Relaxed structures: Fm-3m Pt(111) on P-3m1 BaMg2P2(0001)

7 cells of Pt(111) on 3 of BaMg2P2(0001), with [12-3] along [1-100]; the film is strained by +2.3% and +2.3% in the plane and −2.8% along its normal. The learned potential PET-MAD placed the film on the substrate, for up to three pairs of terminations. DFT then relaxed up to 6 Å on each side of the interface, with the rest of the substrate held and the rest of the film rigid, and the same atoms of each slab alone.

The interface (Ba9Mg18P18Pt42), relaxed in r2SCAN+rVV10:
87
Lattice="0 7.5345 0 -6.525 -3.7672 0 0 0 48" pbc="T T F"
Mg -4.356 -2.51 7.214
Mg -2.181 1.257 7.214
Mg -0.006 5.025 7.214
P -2.179 -1.256 7.766
P -4.354 2.511 7.766
P -0.004 2.511 7.766
Ba -6.524 -3.764 9.947
Ba -4.349 0.003 9.947
Ba -2.174 3.77 9.947
P -4.35 -2.511 12.032
P -2.175 1.256 12.032
P 0 5.023 12.032
Mg -2.175 -1.256 12.791
Mg -4.35 2.511 12.791
Mg 0 2.511 12.791
Mg -4.35 -2.511 14.648
Mg -2.175 1.256 14.648
Mg 0 5.023 14.648
P -2.175 -1.256 15.407
P -4.35 2.511 15.407
P 0 2.511 15.407
Ba -4.35 0 17.509
Ba 0 0 17.509
Ba -2.175 3.767 17.509
P -4.35 -2.511 19.61
P -2.175 1.256 19.61
P 0 5.023 19.61
Mg -2.175 -1.256 20.369
Mg -4.35 2.511 20.369
Mg 0 2.511 20.369
Mg -4.35 -2.511 22.227
Mg -2.175 1.256 22.227
Mg 0 5.023 22.227
P -2.175 -1.256 22.985
P -4.35 2.511 22.985
P 0 2.511 22.985
Ba -2.193 3.767 25.05
Ba -4.377 -0.018 25.09
Ba -6.457 3.794 25.088
P -2.156 1.221 27.058
P -0.008 5.056 27.103
P -4.42 -2.483 27.554
Mg -0.15 2.575 27.717
Mg -2.105 6.309 27.654
Mg -4.268 2.443 27.796
Pt -1.688 0.77 29.417
Pt -0.448 5.426 29.467
Pt -5.444 3.978 29.57
Pt -3.548 -1.565 29.688
Pt -2.451 3.394 29.773
Pt -4.361 1.076 29.935
Pt -6.248 -0.934 30.116
Pt -0.33 7.14 31.788
Pt -2.141 4.948 31.933
Pt -3.084 -0.001 31.967
Pt -1.389 2.161 32.024
Pt -4.083 2.833 31.977
Pt -4.947 -2.093 32.082
Pt -5.96 0.765 32.09
Pt -1.861 -1.001 34.149
Pt -4.69 -0.43 34.208
Pt -0.051 1.155 34.187
Pt -2.862 1.681 34.197
Pt -5.633 2.309 34.197
Pt -0.966 3.833 34.189
Pt -3.716 4.396 34.202
Pt -3.447 -1.524 36.374
Pt -6.243 -0.986 36.374
Pt -1.582 0.629 36.374
Pt -4.379 1.167 36.374
Pt -2.514 3.32 36.374
Pt -5.311 3.858 36.374
Pt -0.65 5.473 36.374
Pt -4.998 -2.059 38.557
Pt -3.134 0.093 38.557
Pt -5.93 0.631 38.557
Pt -1.269 2.246 38.557
Pt -4.066 2.784 38.557
Pt -2.201 4.937 38.557
Pt -0.337 7.09 38.557
Pt -1.887 -0.979 40.779
Pt -4.684 -0.441 40.779
Pt -0.023 1.174 40.779
Pt -2.819 1.712 40.779
Pt -5.616 2.25 40.779
Pt -0.955 3.865 40.779
Pt -3.751 4.403 40.779

The strained slab of Fm-3m Pt(111) alone (Pt42), relaxed in r2SCAN+rVV10:
42
Lattice="0 7.5345 0 -6.525 -3.7672 0 0 0 24" pbc="T T F"
Pt -3.446 -1.516 6.524
Pt -6.243 -0.978 6.524
Pt -1.582 0.636 6.524
Pt -4.379 1.175 6.524
Pt -2.514 3.327 6.524
Pt -5.311 3.865 6.524
Pt -0.65 5.48 6.524
Pt -4.999 -2.058 8.749
Pt -3.135 0.095 8.749
Pt -5.931 0.633 8.749
Pt -1.27 2.248 8.749
Pt -4.067 2.786 8.749
Pt -2.203 4.939 8.749
Pt -0.338 7.091 8.749
Pt -1.892 -0.979 10.921
Pt -4.689 -0.441 10.921
Pt -0.028 1.173 10.921
Pt -2.824 1.711 10.921
Pt -5.621 2.25 10.921
Pt -0.96 3.864 10.921
Pt -3.756 4.402 10.921
Pt -3.447 -1.518 13.092
Pt -6.244 -0.98 13.092
Pt -1.583 0.635 13.092
Pt -4.38 1.173 13.092
Pt -2.515 3.326 13.092
Pt -5.312 3.864 13.092
Pt -0.651 5.479 13.092
Pt -4.999 -2.053 15.275
Pt -3.134 0.099 15.275
Pt -5.931 0.637 15.275
Pt -1.27 2.252 15.275
Pt -4.066 2.79 15.275
Pt -2.202 4.943 15.275
Pt -0.338 7.096 15.275
Pt -1.888 -0.973 17.496
Pt -4.684 -0.435 17.496
Pt -0.024 1.18 17.496
Pt -2.82 1.718 17.496
Pt -5.617 2.256 17.496
Pt -0.956 3.871 17.496
Pt -3.752 4.409 17.496
